Relaxed structures from a DFT study of H2S adsorbed on a free sheet of graphene

They can include metastable forms and reference structures, such as a clean host or a free molecule. Learned potentials proposed many of the starting structures, and made any amorphous part.

A slab (C50H2S), relaxed in r2SCAN+rVV10 with the first atom held:
53
Lattice="12.2736 0 0 -6.1368 10.6293 0 0 0 17" pbc="T T F"
C 0 0 5.001
C 2.455 0 5.017
C 4.91 0 5.021
C 7.365 0 5.017
C 9.819 -0.001 5.005
C 0.001 1.417 5.004
C 2.455 1.417 5.016
C 4.91 1.417 5.021
C 7.364 1.417 5.018
C 9.819 1.417 5.009
C -1.227 2.126 5.008
C 1.228 2.126 5.012
C 3.682 2.126 5.019
C 6.137 2.126 5.02
C 8.591 2.126 5.016
C -1.227 3.543 5.015
C 1.228 3.543 5.016
C 3.683 3.543 5.019
C 6.137 3.543 5.02
C 8.592 3.543 5.018
C -2.454 4.252 5.018
C 0.001 4.252 5.017
C 2.455 4.252 5.018
C 4.91 4.252 5.02
C 7.364 4.252 5.02
C -2.454 5.669 5.021
C 0.001 5.669 5.019
C 2.455 5.669 5.019
C 4.91 5.669 5.018
C 7.364 5.669 5.02
C -3.682 6.378 5.021
C -1.227 6.378 5.021
C 1.228 6.378 5.019
C 3.682 6.378 5.017
C 6.137 6.378 5.018
C -3.682 7.795 5.021
C -1.227 7.795 5.022
C 1.228 7.795 5.019
C 3.682 7.795 5.014
C 6.137 7.795 5.014
C -4.909 8.503 5.016
C -2.454 8.504 5.022
C 0 8.504 5.021
C 2.455 8.503 5.015
C 4.909 8.503 5.009
C -4.909 9.921 5.011
C -2.454 9.921 5.021
C 0 9.921 5.02
C 2.455 9.92 5.012
C 4.909 9.92 5.001
H 10.875 0.996 7.674
H -5.992 10.478 7.803
S 11.486 0.308 8.652

A slab (C50H2S), relaxed in r2SCAN+rVV10 with the first atom held:
53
Lattice="12.2736 0 0 -6.1368 10.6293 0 0 0 17" pbc="T T F"
C 0 0 5.001
C 2.455 0 5
C 4.91 0 5.008
C 7.365 0 5.012
C 9.819 0 5.01
C 0 1.417 5.008
C 2.455 1.417 5.009
C 4.91 1.417 5.012
C 7.365 1.417 5.013
C 9.819 1.417 5.011
C -1.227 2.126 5.011
C 1.228 2.126 5.01
C 3.683 2.126 5.012
C 6.137 2.126 5.014
C 8.592 2.126 5.012
C -1.227 3.543 5.011
C 1.228 3.543 5.013
C 3.683 3.543 5.014
C 6.137 3.543 5.013
C 8.592 3.543 5.01
C -2.454 4.252 5.008
C 0 4.252 5.012
C 2.455 4.252 5.014
C 4.91 4.252 5.013
C 7.365 4.251 5.009
C -2.454 5.669 5
C 0 5.669 5.01
C 2.455 5.669 5.013
C 4.91 5.669 5.01
C 7.365 5.669 5.001
C -3.681 6.378 4.991
C -1.227 6.377 5.003
C 1.228 6.377 5.012
C 3.682 6.377 5.011
C 6.137 6.377 5.002
C -3.681 7.794 4.98
C -1.227 7.794 5
C 1.228 7.795 5.011
C 3.682 7.795 5.01
C 6.137 7.795 4.994
C -4.909 8.503 4.982
C -2.454 8.503 4.989
C 0 8.503 5.007
C 2.455 8.503 5.012
C 4.91 8.503 5.003
C -4.909 9.92 4.992
C -2.454 9.92 4.999
C 0.001 9.92 5.009
C 2.455 9.92 5.012
C 4.91 9.921 5.004
H -3.95 9.183 7.74
H 7.355 7.518 7.775
S -4.049 8.143 8.583

A slab (C50H2S), relaxed in r2SCAN+rVV10 with the first atom held:
53
Lattice="12.2736 0 0 -6.1368 10.6293 0 0 0 17" pbc="T T F"
C 0 0 5.001
C 2.454 0 5.004
C 4.909 0 5.001
C 7.364 0 4.993
C 9.82 0 4.99
C 0 1.417 5.003
C 2.455 1.417 5.004
C 4.91 1.417 5.002
C 7.364 1.417 4.998
C 9.819 1.417 4.997
C -1.227 2.126 5.001
C 1.227 2.126 5.004
C 3.682 2.126 5.003
C 6.137 2.126 5.001
C 8.592 2.126 4.999
C -1.227 3.543 5.002
C 1.227 3.543 5.003
C 3.682 3.543 5.001
C 6.137 3.543 5.001
C 8.592 3.543 5.001
C -2.455 4.252 5.002
C 0 4.252 5.002
C 2.455 4.252 5.001
C 4.909 4.252 5
C 7.364 4.252 5.001
C -2.455 5.669 5.002
C 0 5.669 5
C 2.455 5.669 4.996
C 4.91 5.669 4.998
C 7.364 5.669 5.001
C -3.682 6.378 5.001
C -1.227 6.378 5
C 1.227 6.378 4.995
C 3.682 6.378 4.993
C 6.137 6.378 4.998
C -3.682 7.795 5.002
C -1.227 7.795 5
C 1.227 7.795 4.991
C 3.682 7.795 4.985
C 6.137 7.795 4.997
C -4.91 8.504 5.001
C -2.455 8.504 5.002
C 0 8.503 4.995
C 2.454 8.503 4.983
C 4.91 8.504 4.989
C -4.91 9.921 5.003
C -2.455 9.921 5.003
C 0 9.921 4.997
C 2.455 9.921 4.985
C 4.91 9.921 4.992
H 2.724 9.75 7.748
H 3.552 8.013 7.777
S 3.442 9.04 8.634
